Relaxed surfaces of Y3ZrO6 (R-3)

Miller indices refer to the conventional cell with roughly a = 9.6 Å, c = 11.3 Å. A slab's termination, or an adsorbate's site, needn't be the most stable one. Unless it was free, the lattice is the bulk crystal's, which may come from another functional.

A (11-20) slab (24 O, 12 Y and 4 Zr atoms), relaxed in r2SCAN with the first 18 atoms held:
40
Lattice="6.6179 0 0 -0.3333 9.2345 0 0 0 24.5416" pbc="T T F"
O 4.292 9.035 9.231
Y 6.242 3.182 9.513
O 1.063 4.885 9.454
O -0.005 7.456 9.686
O 3.958 2.914 9.864
Y 2.848 0.987 10.035
O 0.506 1.211 10.269
O 3.48 5.535 10.67
Y 4.674 7.404 10.9
Y 1.444 6.447 11.135
O 2.638 8.317 11.364
O 5.945 3.407 11.765
Y 3.603 3.63 11.999
O 2.493 1.703 12.17
O 6.122 6.396 12.348
Y 0.209 1.435 12.522
O 5.055 8.967 12.581
O 1.826 4.816 12.803
Y 1.671 1.732 6.431
O 5.684 7.943 7.12
Y 3.476 8.203 7.232
O 2.452 3.35 7.37
O 6.476 1.837 7.661
O 2.49 6.358 7.662
Y 0.209 6.182 7.845
O 2.037 0.186 8.05
O 5.171 4.835 8.22
Zr 6.588 0.051 8.579
Zr 3.211 4.644 8.633
Zr 2.906 9.207 13.401
Zr -0.137 4.566 13.456
O 0.946 9.016 13.814
O 4.414 4.429 13.985
Y 5.908 7.67 14.189
O -0.024 2.779 14.373
O 3.626 7.491 14.369
O 4.003 1.262 14.666
Y 2.641 5.646 14.802
O 0.434 5.909 14.915
Y 4.781 2.883 15.604

A (11-20) slab with H2O added as an adsorbate (2 H, 25 O, 12 Y and 4 Zr atoms), relaxed in r2SCAN with the first 11 atoms held:
43
Lattice="6.6179 0 0 -0.3333 9.2345 0 0 0 24.5416" pbc="T T F"
Y 1.671 1.732 6.434
O 5.684 7.943 7.123
Y 3.476 8.203 7.236
O 2.452 3.35 7.374
O 6.476 1.837 7.665
O 2.49 6.358 7.665
Y 0.209 6.182 7.849
O 2.037 0.186 8.053
O 5.171 4.835 8.223
Zr 6.588 0.051 8.582
Zr 3.211 4.644 8.637
O 4.28 9.024 9.243
Y 6.169 3.207 9.472
O 1.127 4.798 9.504
O 0.008 7.438 9.68
O 3.86 2.931 9.859
Y 2.856 0.923 10.085
O 0.573 1.231 10.291
O 3.535 5.642 10.617
Y 4.704 7.514 10.99
Y 1.43 6.409 11.096
O 2.611 8.283 11.425
O 5.931 3.428 11.738
Y 3.633 3.759 11.939
O 2.692 1.735 12.249
O 6.125 6.444 12.354
Y 0.351 1.444 12.565
O 5.009 9.156 12.587
O 1.854 4.861 12.799
Zr -0.145 4.593 13.436
Zr 3.3 0.02 13.456
O 0.985 9.041 13.796
O 4.423 4.451 13.975
O 3.655 7.454 14.248
O -0.049 2.784 14.347
Y 5.942 7.719 14.263
Y 2.641 5.66 14.786
O 0.441 5.916 14.91
O 3.994 1.044 15.038
Y 4.745 2.89 15.571
H 4.922 0.063 16.03
O 5.329 8.692 16.339
H 5.838 9.161 17.009

A (11-20) slab with H2O added as an adsorbate (2 H, 25 O, 12 Y and 4 Zr atoms), relaxed in r2SCAN with the first 11 atoms held:
43
Lattice="6.6179 0 0 -0.3333 9.2345 0 0 0 24.5416" pbc="T T F"
Y 1.671 1.732 6.434
O 5.684 7.943 7.123
Y 3.476 8.203 7.236
O 2.452 3.35 7.374
O 6.476 1.837 7.665
O 2.49 6.358 7.665
Y 0.209 6.182 7.849
O 2.037 0.186 8.053
O 5.171 4.835 8.223
Zr 6.588 0.051 8.582
Zr 3.211 4.644 8.637
O 4.28 9.007 9.229
Y 6.166 3.224 9.478
O 1.132 4.807 9.508
O 0.02 7.438 9.685
O 3.9 2.94 9.876
Y 2.868 0.933 10.038
O 0.549 1.264 10.253
O 3.54 5.626 10.648
Y 4.693 7.515 10.988
Y 1.47 6.427 11.096
O 2.61 8.32 11.418
O 5.963 3.483 11.83
Y 3.641 3.673 12.015
O 2.608 1.725 12.103
O 6.161 6.532 12.384
Y 0.378 1.505 12.469
O 5.071 9.191 12.456
O 1.837 4.857 12.859
Zr 3.379 0.118 13.444
Zr 6.413 4.835 13.467
O 1.374 0.01 13.91
O 3.646 7.375 14.037
O 4.483 4.442 14.059
Y 5.848 8.03 14.299
O 0.134 2.869 14.48
Y 2.66 5.655 14.766
O 0.447 6.101 14.932
H 0.912 2.688 15.031
O 4.771 0.458 15.072
Y 4.599 2.537 15.391
O 2.926 3.882 16.218
H 2.389 3.711 16.995

A (11-20) slab with NH3 added as an adsorbate (3 H, 1 N, 24 O, 12 Y and 4 Zr atoms), relaxed in r2SCAN with the first 11 atoms held:
44
Lattice="6.6179 0 0 -0.3333 9.2345 0 0 0 24.5416" pbc="T T F"
Y 1.671 1.732 6.434
O 5.684 7.943 7.123
Y 3.476 8.203 7.236
O 2.452 3.35 7.374
O 6.476 1.837 7.665
O 2.49 6.358 7.665
Y 0.209 6.182 7.849
O 2.037 0.186 8.053
O 5.171 4.835 8.223
Zr 6.588 0.051 8.582
Zr 3.211 4.644 8.637
O 4.279 9.022 9.242
Y 6.169 3.207 9.472
O 1.128 4.799 9.503
O 0.011 7.438 9.68
O 3.862 2.93 9.859
Y 2.855 0.922 10.083
O 0.571 1.234 10.289
O 3.538 5.639 10.619
Y 4.706 7.517 10.99
Y 1.435 6.409 11.094
O 2.609 8.283 11.431
O 5.93 3.433 11.745
Y 3.636 3.749 11.942
O 2.683 1.734 12.236
O 6.127 6.456 12.359
Y 0.355 1.459 12.565
O 5.019 9.154 12.568
O 1.856 4.856 12.792
Zr -0.142 4.621 13.433
Zr 3.309 0.032 13.457
O 0.985 9.083 13.836
O 4.423 4.411 13.997
O 3.648 7.446 14.25
Y 5.936 7.76 14.269
O 0.022 2.823 14.357
Y 2.657 5.651 14.785
O 4.087 1.076 14.95
O 0.459 5.937 14.897
Y 4.838 2.862 15.587
N 5.543 8.097 16.711
H 4.681 8.627 16.825
H 5.381 7.174 17.116
H 6.256 8.551 17.277

A (11-20) slab with NH3 added as an adsorbate (3 H, 1 N, 24 O, 12 Y and 4 Zr atoms), relaxed in r2SCAN with the first 11 atoms held:
44
Lattice="6.6179 0 0 -0.3333 9.2345 0 0 0 24.5416" pbc="T T F"
Y 1.671 1.732 6.434
O 5.684 7.943 7.123
Y 3.476 8.203 7.236
O 2.452 3.35 7.374
O 6.476 1.837 7.665
O 2.49 6.358 7.665
Y 0.209 6.182 7.849
O 2.037 0.186 8.053
O 5.171 4.835 8.223
Zr 6.588 0.051 8.582
Zr 3.211 4.644 8.637
O 4.285 9.01 9.241
Y 6.167 3.216 9.458
O 1.137 4.805 9.519
O 0.013 7.435 9.692
O 3.884 2.945 9.861
Y 2.867 0.939 10.042
O 0.542 1.237 10.263
O 3.554 5.642 10.642
Y 4.737 7.511 11.023
Y 1.462 6.439 11.12
O 2.643 8.301 11.409
O 5.94 3.464 11.749
Y 3.599 3.742 11.983
O 2.61 1.751 12.116
O 6.198 6.512 12.445
Y 0.364 1.46 12.51
O 5.01 9.168 12.61
O 1.865 4.934 12.872
Zr 3.281 0.083 13.407
Zr 6.449 4.615 13.383
O 0.98 9.075 13.733
O 4.475 4.545 13.904
O 0.13 2.83 14.304
O 3.647 7.572 14.389
Y 5.9 7.929 14.385
O 3.788 1.512 14.623
Y 2.872 5.659 14.842
O 0.5 5.991 15.099
Y 5.217 2.419 15.737
H 0.132 5.673 15.954
N 6.079 0.258 16.233
H 0.39 0.348 16.649
H 5.185 9.045 16.961

A (11-20) slab with NH3 added as an adsorbate (3 H, 1 N, 24 O, 12 Y and 4 Zr atoms), relaxed in r2SCAN with the first 11 atoms held:
44
Lattice="6.6179 0 0 -0.3333 9.2345 0 0 0 24.5416" pbc="T T F"
Y 1.671 1.732 6.434
O 5.684 7.943 7.123
Y 3.476 8.203 7.236
O 2.452 3.35 7.374
O 6.476 1.837 7.665
O 2.49 6.358 7.665
Y 0.209 6.182 7.849
O 2.037 0.186 8.053
O 5.171 4.835 8.223
Zr 6.588 0.051 8.582
Zr 3.211 4.644 8.637
O 4.276 9.025 9.239
Y 6.166 3.207 9.474
O 1.126 4.799 9.502
O 0.01 7.437 9.678
O 3.861 2.932 9.865
Y 2.852 0.925 10.088
O 0.569 1.234 10.29
O 3.537 5.638 10.618
Y 4.698 7.517 10.968
Y 1.438 6.407 11.092
O 2.609 8.28 11.435
O 5.933 3.437 11.746
Y 3.632 3.752 11.957
O 2.676 1.732 12.238
O 6.125 6.476 12.363
Y 0.356 1.458 12.571
O 5.025 9.139 12.552
O 1.854 4.87 12.792
Zr -0.139 4.604 13.438
Zr 3.317 0.037 13.472
O 0.984 9.085 13.859
O 4.427 4.444 13.991
Y 5.939 7.732 14.195
O 0.032 2.828 14.349
O 3.688 7.476 14.312
Y 2.661 5.672 14.797
O 4.124 1.104 14.904
O 0.441 5.952 14.905
Y 4.843 2.886 15.633
H 0.793 3.32 17.063
N 6.497 3.076 17.473
H 0.058 2.293 18.097
H 6.238 3.861 18.07

A (11-20) slab with NH3 added as an adsorbate (3 H, 1 N, 24 O, 12 Y and 4 Zr atoms), relaxed in r2SCAN with the first 11 atoms held:
44
Lattice="6.6179 0 0 -0.3333 9.2345 0 0 0 24.5416" pbc="T T F"
Y 1.671 1.732 6.434
O 5.684 7.943 7.123
Y 3.476 8.203 7.236
O 2.452 3.35 7.374
O 6.476 1.837 7.665
O 2.49 6.358 7.665
Y 0.209 6.182 7.849
O 2.037 0.186 8.053
O 5.171 4.835 8.223
Zr 6.588 0.051 8.582
Zr 3.211 4.644 8.637
O 4.279 9.022 9.242
Y 6.169 3.207 9.472
O 1.127 4.799 9.503
O 0.01 7.438 9.68
O 3.862 2.929 9.859
Y 2.855 0.921 10.084
O 0.571 1.233 10.29
O 3.537 5.639 10.618
Y 4.705 7.517 10.989
Y 1.435 6.41 11.093
O 2.609 8.283 11.431
O 5.931 3.432 11.744
Y 3.635 3.75 11.941
O 2.684 1.734 12.238
O 6.126 6.456 12.359
Y 0.356 1.458 12.565
O 5.018 9.154 12.571
O 1.856 4.857 12.791
Zr -0.142 4.62 13.431
Zr 3.309 0.033 13.461
O 0.985 9.083 13.837
O 4.422 4.413 13.993
O 3.648 7.448 14.257
Y 5.936 7.758 14.269
O 0.02 2.823 14.357
Y 2.655 5.652 14.784
O 0.458 5.935 14.897
O 4.085 1.075 14.956
Y 4.834 2.868 15.584
N 5.508 8.116 16.706
H 4.663 8.679 16.785
H 5.296 7.202 17.109
H 6.214 8.546 17.297

A (11-20) slab (24 O, 12 Y and 4 Zr atoms), relaxed in r2SCAN with the first 11 atoms held:
40
Lattice="6.6179 0 0 -0.3333 9.2345 0 0 0 24.5416" pbc="T T F"
Y 1.671 1.732 6.434
O 5.684 7.943 7.123
Y 3.476 8.203 7.236
O 2.452 3.35 7.374
O 6.476 1.837 7.665
O 2.49 6.358 7.665
Y 0.209 6.182 7.849
O 2.037 0.186 8.053
O 5.171 4.835 8.223
Zr 6.588 0.051 8.582
Zr 3.211 4.644 8.637
O 4.276 9.025 9.24
Y 6.167 3.207 9.475
O 1.127 4.798 9.503
O 0.011 7.437 9.678
O 3.863 2.932 9.865
Y 2.85 0.926 10.086
O 0.564 1.232 10.291
O 3.539 5.639 10.618
Y 4.7 7.518 10.969
Y 1.438 6.407 11.093
O 2.61 8.28 11.436
O 5.938 3.439 11.748
Y 3.635 3.753 11.956
O 2.669 1.735 12.229
O 6.128 6.479 12.363
Y 0.351 1.461 12.573
O 5.018 9.144 12.562
O 1.863 4.876 12.798
Zr -0.132 4.604 13.445
Zr 3.308 0.039 13.466
O 0.979 9.082 13.846
O 4.438 4.461 13.982
Y 5.94 7.728 14.198
O 3.685 7.493 14.332
O 0.011 2.824 14.366
Y 2.663 5.677 14.798
O 4.061 1.157 14.893
O 0.449 5.957 14.901
Y 4.805 2.907 15.606

A (11-20) slab (36 O, 18 Y and 6 Zr atoms), relaxed in r2SCAN+rVV10 with the first 24 atoms held:
60
Lattice="6.601 0 0 -0.3166 9.2172 0 0 0 29.2309" pbc="T T F"
O 3.485 5.521 11.908
Y 4.674 7.389 12.134
Y 1.452 6.437 12.373
O 2.641 8.304 12.6
O 5.935 3.401 12.997
Y 3.601 3.62 13.234
O 2.487 1.701 13.408
O 6.115 6.385 13.58
Y 0.208 1.433 13.755
O 5.055 8.951 13.807
O 1.831 4.805 14.032
Zr 3.3 0 14.615
Zr -0.158 4.609 14.615
O 4.454 4.412 15.199
O 1.229 0.266 15.423
Y 6.076 7.785 15.476
O 0.169 2.832 15.651
O 3.797 7.516 15.823
Y 2.684 5.597 15.997
O 0.349 5.816 16.234
O 3.643 0.913 16.631
Y 4.832 2.781 16.858
Y 1.61 1.828 17.096
O 2.799 3.696 17.323
Y 1.632 1.725 7.663
O 5.668 7.896 8.367
O 2.407 3.405 8.495
Y 3.455 8.165 8.461
O 6.401 1.824 8.899
O 2.446 6.354 8.966
Y 0.198 6.149 9.112
O 1.987 0.168 9.275
O 5.126 4.83 9.497
Zr 6.54 0.047 9.819
Zr 3.128 4.592 9.884
O 4.239 8.963 10.45
Y 6.109 3.193 10.701
O 1.105 4.751 10.753
O 0.012 7.413 10.934
O 3.823 2.878 11.086
Y 2.794 0.906 11.282
O 0.484 1.202 11.506
O 5.801 8.015 17.725
Y 3.49 8.311 17.949
O 2.462 6.339 18.145
O 6.272 1.804 18.297
O 5.18 4.466 18.478
Y 0.175 6.025 18.529
O 2.045 0.254 18.781
Zr 3.156 4.625 19.347
Zr -0.256 9.17 19.412
O 1.159 4.387 19.734
O 4.298 9.049 19.956
Y 6.086 3.068 20.119
O 3.839 2.863 20.265
O -0.117 7.393 20.332
O 3.878 5.812 20.735
Y 2.83 1.052 20.77
O 0.616 1.321 20.864
Y 4.652 7.492 21.568

A (0001) slab (36 O, 18 Y and 6 Zr atoms), relaxed in r2SCAN+rVV10 with the first 20 atoms held:
60
Lattice="9.4465 0 0 4.7232 8.1809 0 0 0 25.5439" pbc="T T F"
O 10.254 3.593 11.369
O 7.431 5.685 11.369
O 10.654 7.084 11.369
O 3.688 1.455 11.74
O 6.342 2.466 11.74
O 4.14 4.259 11.74
Y 8.586 2.092 11.758
Y 12.788 6.389 11.758
Y 6.965 7.88 11.758
Zr 9.446 5.454 12.316
O 7.827 0.261 12.892
Y 5.584 0.635 12.874
O 1.035 1.272 12.892
Y 2.481 3.028 12.874
Y 6.105 4.518 12.874
O 5.307 6.648 12.892
O 8.239 3.824 13.263
O 11.462 5.223 13.263
O 8.638 7.315 13.263
Zr 0 0 14.175
O 7.578 0.227 7.647
O 1.131 1.505 7.647
O 5.461 6.449 7.647
Y 3.195 0.893 8.164
Y 7.076 2.32 8.164
Y 3.899 4.968 8.164
O 8.343 4.034 8.284
O 11.228 5.209 8.284
O 8.768 7.119 8.284
Zr 0 0 8.429
Y 10.299 3.362 8.97
Y 7.208 5.761 8.97
Y 10.832 7.239 8.97
O 5.34 1.238 9.14
O 3.126 2.937 9.14
O 5.704 4.005 9.14
O 8.687 1.646 9.676
O 13.124 6.7 9.676
O 6.528 8.016 9.676
Zr 4.723 2.727 10.411
O 5.466 0.93 15.005
O 2.795 2.983 15.005
O 5.909 4.269 15.005
O 8.917 1.573 15.469
Y 8.05 3.668 15.514
Y 11.692 5.138 15.514
O 13.072 6.936 15.469
Y 8.598 7.556 15.514
O 6.35 7.853 15.469
Zr 4.723 2.727 16.175
Y 7.27 0.441 16.702
Y 1.47 1.665 16.702
Y 5.43 6.075 16.702
O 3.587 1.213 16.935
O 6.603 2.5 16.935
O 3.98 4.468 16.935
O 10.138 3.75 17.033
O 7.625 5.707 17.033
O 10.576 6.905 17.033
Zr 9.446 5.454 17.741

A (21-34) slab (60 O, 30 Y and 10 Zr atoms), relaxed in r2SCAN+rVV10 with the first 30 atoms held:
100
Lattice="6.601 0 0 0.3166 21.0214 0 0 0 24.6941" pbc="T T F"
Y 2.525 2.774 10.558
O 0.191 2.464 10.651
O 1.673 4.887 10.709
Y 6.076 8.548 10.682
Y 1.452 11.928 10.831
Y 4.674 11.725 11.792
Y 6.651 15.105 11.941
O 4.454 18.766 11.914
O 5.619 0.167 11.972
Y 3.601 20.879 12.065
O 0.912 7.851 12.232
O 5.957 4.6 12.327
O 3.327 6.482 12.284
Zr 2.984 8.694 12.347
O 2.329 15.299 12.335
Zr 6.443 19.204 12.347
O 3.639 2.088 12.359
O 2.641 10.906 12.411
O 6.612 12.787 12.367
O 5.055 9.536 12.463
Y 2.684 17.529 12.629
O 0.349 17.22 12.722
Y 5.918 2.282 12.753
O 1.831 19.642 12.78
Y 1.294 5.662 12.902
Y 4.516 5.459 13.863
Y 6.493 8.839 14.012
O 4.295 12.5 13.985
O 5.777 14.923 14.043
Y 3.442 14.613 14.136
Y 4.566 3.026 7.801
O 5.636 12.794 7.836
Y 0.25 6.627 7.871
O 4.204 10.469 7.972
Y 3.415 12.545 8.046
O 4.996 0.99 8.147
O 6.395 4.431 8.163
Zr 6.168 10.869 8.218
O 1.424 20.458 8.213
O 3.638 14.75 8.338
O 3.65 19.068 8.297
O 2.709 2.245 8.446
O 2.244 6.954 8.426
O 6.368 16.978 8.364
O 0.21 8.843 8.454
Zr 3.083 0.103 8.608
O 1.628 11.335 8.606
Y 5.91 14.896 8.595
Y 2.531 9.177 8.712
Y 1.503 18.356 8.652
Y 6.436 0.334 9.73
Y 4.825 18.025 9.704
O 4.274 4.032 9.838
O 5.801 6.475 9.85
Y 3.443 6.162 10.045
O 1.005 14.3 10.003
Zr 6.299 4.433 10.179
O 6.055 10.914 10.224
Zr 2.964 15.077 10.216
O 2.683 17.096 10.172
O 6.773 19.068 10.276
O 2.081 0.552 10.429
O 3.809 8.376 10.354
O 3.436 12.881 10.359
O 5.002 15.536 10.575
O 0.966 1.851 14.119
O 2.531 4.506 14.335
O 2.159 9.012 14.34
O 3.887 16.835 14.265
O 6.113 19.341 14.418
O 3.285 0.291 14.522
Zr 3.004 2.31 14.478
O 6.514 6.474 14.47
Zr 6.27 12.954 14.516
Y 2.524 11.225 14.649
O 4.963 3.087 14.691
O 0.167 10.912 14.844
O 1.694 13.355 14.856
Y 6.133 17.054 14.965
Y 1.46 20.383 14.99
Y 3.437 8.21 15.982
Y 4.782 20.053 16.042
Y 0.057 2.491 16.099
O 4.34 6.052 16.088
Zr 2.884 17.284 16.087
O 5.758 8.544 16.24
O 3.259 15.142 16.248
O 6.201 0.41 16.33
O 3.724 10.433 16.268
O 2.33 2.637 16.356
O 2.635 19.341 16.397
Zr 6.401 6.518 16.476
O 6.174 12.957 16.532
O 0.972 16.397 16.547
O 4.86 17.951 16.481
Y 2.552 4.842 16.649
O 1.763 6.918 16.722
Y 5.718 10.76 16.823
O 0.332 4.593 16.858
Y 1.402 14.361 16.893

A (21-31) slab (48 O, 24 Y and 8 Zr atoms), relaxed in r2SCAN+rVV10 with the first 32 atoms held:
80
Lattice="6.601 0 0 -0.4748 14.6103 0 0 0 27.302" pbc="T T F"
Y 3.284 11.068 11.577
Zr 2.984 7.195 11.714
Y 1.135 14.011 11.673
Y 4.832 0.379 11.755
Y 2.684 3.323 11.851
O 0.349 3.453 12.147
Y 6.076 5.561 12.065
O 3.797 5.195 12.307
O 2.799 1.095 12.491
O 0.912 7.186 12.565
O 1.514 11.931 12.715
O 5.798 13.572 12.798
Zr 6.126 11.556 13.204
O -0.147 9.541 13.609
O 4.137 11.181 13.693
O 5.214 1.317 13.843
O 3.327 7.407 13.917
O 2.329 3.308 14.101
Y 0.05 2.941 14.342
O 5.777 5.049 14.261
Y 3.442 5.18 14.557
Zr 3.142 1.307 14.694
Y 1.294 8.123 14.653
Y 4.516 9.102 14.735
Y 2.367 12.045 14.831
Y 5.759 14.284 15.045
O 0.032 12.175 15.126
O 3.481 13.917 15.287
O 1.071 1.297 15.544
O 2.483 9.817 15.471
O 1.673 6.043 15.695
O 5.957 7.684 15.778
O 3.768 4.68 8.227
O 5.881 2.059 8.339
O 0.549 7.065 8.251
Y 0.357 0.106 8.449
O 2.629 0.42 8.411
O 4.737 13.384 8.352
Y 3.676 2.487 8.565
Y 5.128 6.416 8.834
Y 1.964 9.032 8.768
Zr 2.776 13.074 8.794
Y 1.825 5.499 8.994
Y 5.747 11.494 9.129
O 0.027 9.561 9.311
O 3.407 11.055 9.303
O 3.124 7.265 9.357
O 1.863 3.192 9.709
O 0.723 12.985 9.708
O 6.268 4.887 9.876
Zr 6.474 2.859 10.146
O 0.171 0.801 10.627
O 4.448 2.437 10.663
O 3.179 13.318 10.938
O 5.088 7.276 11.045
O 2.202 9.12 11.127
O 5.51 10.953 11.327
Y -0.07 8.87 11.382
Zr 6.288 5.65 16.218
O 0.004 3.665 16.558
O 4.302 5.349 16.685
O 4.862 10.067 16.735
O 3.419 1.432 16.868
O 2.058 11.952 17.102
Y -0.218 11.563 17.277
O 5.425 13.679 17.289
Y 4.574 3.124 17.51
Y 1.411 2.216 17.634
Zr 2.774 9.921 17.591
Y 2.471 6.02 17.835
Y 2.953 13.913 17.757
Y 5.736 8.33 17.975
O 0.272 6.422 18.064
O 3.457 8.038 18.065
O 0.807 9.7 18.058
O 2.668 3.895 18.314
O 1.622 0.178 18.613
O 6.031 1.885 18.636
Zr 5.748 14.57 19.064
O 3.964 14.169 19.612

A (0001) slab (120 O, 60 Y and 20 Zr atoms), relaxed in r2SCAN+rVV10 with the first 78 atoms held:
200
Lattice="9.4465 0 0 0 16.3617 0 0 0 33.8929" pbc="T T F"
Y 3.342 0.935 13.786
Y 6.965 2.426 13.786
O 8.411 4.182 13.804
Y 3.862 4.819 13.786
O 1.619 5.193 13.804
O 8.863 6.986 13.804
Y 8.065 9.116 13.786
Y 2.242 10.607 13.786
O 3.688 12.363 13.804
Y 8.586 13 13.786
O 6.342 13.374 13.804
O 4.14 15.167 13.804
O 7.431 0.231 14.175
O 1.208 1.63 14.175
O 5.531 6.32 14.175
O 2.707 8.412 14.175
O 5.931 9.811 14.175
O 0.808 14.5 14.175
Zr 0 5.454 15.087
Zr 4.723 13.635 15.087
O 3.515 1.097 15.999
O 6.739 2.496 15.999
O 3.915 4.588 15.999
O 8.239 9.277 15.999
O 2.016 10.677 15.999
O 8.638 12.769 15.999
Y 7.204 0.301 16.388
Y 1.381 1.792 16.388
O 0.584 3.921 16.37
O 7.827 5.715 16.37
Y 5.584 6.089 16.388
O 1.035 6.726 16.37
Y 2.481 8.482 16.388
Y 6.105 9.972 16.388
O 5.307 12.102 16.37
O 3.104 13.896 16.37
Y 0.861 14.27 16.388
O 5.759 14.906 16.37
Zr 4.723 2.727 16.946
Zr 0 10.908 16.946
O 8.863 1.533 17.523
Y 8.065 3.662 17.505
Y 2.242 5.153 17.505
O 3.688 6.909 17.523
Y 8.586 7.546 17.505
O 6.342 7.92 17.523
O 4.14 9.713 17.523
Y 3.342 11.843 17.505
Y 6.965 13.334 17.505
O 8.411 15.09 17.523
Y 3.862 15.727 17.505
O 1.619 16.101 17.523
O 5.531 0.866 17.894
O 2.707 2.958 17.894
O 5.931 4.357 17.894
O 0.808 9.047 17.894
O 7.431 11.139 17.894
O 1.208 12.538 17.894
Zr 0 0 18.806
Zr 4.723 8.181 18.806
O 8.239 3.824 19.718
O 2.016 5.223 19.718
O 8.638 7.315 19.718
O 3.515 12.004 19.718
O 6.739 13.404 19.718
O 3.915 15.496 19.718
O 7.827 0.261 20.089
Y 5.584 0.635 20.107
O 1.035 1.272 20.089
Y 2.481 3.028 20.107
Y 6.105 4.518 20.107
O 5.307 6.648 20.089
O 3.104 8.442 20.089
Y 0.861 8.816 20.107
O 5.759 9.452 20.089
Y 7.204 11.208 20.107
Y 1.381 12.699 20.107
O 0.584 14.829 20.089
Zr 9.405 0.053 7.612
O 7.612 0.411 8.283
O 0.518 14.668 8.31
O 1.103 1.417 8.467
O 8.303 3.896 8.609
O 1.848 5.213 8.612
O 8.697 7.105 8.615
O 3.92 15.4 8.734
O 6.526 13.383 8.828
Y 5.442 0.605 8.858
Y 2.455 3.165 8.903
O 3.674 12.17 8.861
Y 1.519 12.715 8.94
Y 7.133 11.28 9.045
Y 6.225 4.507 9.061
O 5.407 6.476 9.191
O 2.902 8.36 9.159
Y 0.779 8.585 9.162
O 5.805 9.604 9.166
Zr 9.415 5.386 9.42
Zr 4.711 13.755 9.632
Y 3.352 6.365 9.907
Y 6.92 7.867 9.884
Y 3.83 10.157 9.877
Y 8.1 14.609 9.934
Y 8.567 2.055 9.966
O 1.552 10.669 9.959
O 8.912 12.483 10.01
Y 2.113 16.136 9.975
O 3.593 1.482 10.058
O 6.327 2.407 10.075
O 4.118 4.188 10.054
O 8.439 9.631 10.08
O 6.131 15.577 10.414
O 0.786 3.531 10.54
O 2.279 13.993 10.452
O 7.64 5.562 10.642
O 1.047 6.864 10.656
Zr 4.696 2.683 11.345
Zr 9.444 10.953 11.32
O 4.731 13.537 11.616
O 8.632 1.815 12.241
O 3.604 6.67 12.22
O 6.595 7.949 12.216
O 3.98 9.944 12.182
O 8.261 14.722 12.21
O 1.98 16.187 12.237
O 0.599 9.386 12.626
Y 5.567 11.588 12.615
Y 2.545 13.928 12.617
Y 6.058 15.363 12.6
O 5.288 1.193 12.679
O 3.107 2.985 12.69
Y 0.867 3.286 12.715
O 5.728 3.99 12.654
Y 7.132 5.793 12.712
Y 1.459 7.281 12.725
O 7.845 11.169 12.684
O 1.048 12.164 12.664
Zr 9.424 16.323 12.921
Zr 4.744 8.208 13.348
Zr 4.703 13.607 20.545
Zr 0.023 5.493 20.972
O 3.719 1.464 21.239
Y 8.579 2.168 21.178
O 6.339 2.469 21.202
O 4.158 4.261 21.214
O 8.398 9.652 21.228
O 1.602 10.647 21.209
Y 7.988 14.535 21.168
Y 2.314 16.023 21.18
Y 3.388 6.452 21.293
Y 6.902 7.888 21.276
Y 3.88 10.227 21.278
O 8.848 12.43 21.267
O 0.815 3.638 21.651
O 7.466 5.628 21.656
O 1.186 7.094 21.683
O 5.466 11.872 21.711
O 2.852 13.867 21.677
O 5.842 15.146 21.672
O 4.716 8.279 22.277
Zr 4.75 2.771 22.548
Zr 0.003 10.862 22.573
O 8.399 14.952 23.237
O 1.807 16.254 23.25
O 8.66 1.923 23.353
O 7.167 7.823 23.441
O 3.316 6.238 23.479
O 5.328 1.266 23.839
O 3.119 3.047 23.817
O 5.853 3.972 23.835
O 1.007 12.185 23.813
Y 0.88 3.399 23.927
Y 7.334 5.68 23.918
O 0.534 9.332 23.883
O 7.895 11.147 23.933
Y 1.347 7.207 23.958
Y 5.616 11.659 24.016
Y 2.526 13.949 24.008
Y 6.094 15.451 23.986
Zr 4.736 8.061 24.261
Zr 0.031 0.068 24.473
O 3.642 12.211 24.727
Y 8.668 13.231 24.731
O 6.544 13.456 24.733
O 4.04 15.339 24.702
Y 3.222 0.947 24.832
Y 2.313 10.535 24.848
Y 6.992 2.289 24.99
Y 4.004 4.849 25.035
Y 7.927 9.1 24.953
O 5.772 9.645 25.032
O 2.92 8.433 25.065
O 5.526 6.415 25.159
O 7.598 0.24 25.281
O 1.143 1.558 25.284
O 0.75 14.711 25.278
O 8.344 4.037 25.426
O 1.834 5.043 25.61
O 8.929 7.147 25.582
Zr 0.042 5.401 26.281
